Relaxed crystal structures

Ti2SnO6 (P-31m), relaxed in r2SCAN+U:
{"group": "P-31m", "cell": {"a": 5.023, "c": 4.442}, "sites": [["Ti", "2c", "1/3", "2/3", 0], ["Sn", "1b", 0, 0, 0.5], ["O", "6k", 0.3433, 0, 0.2358]]}
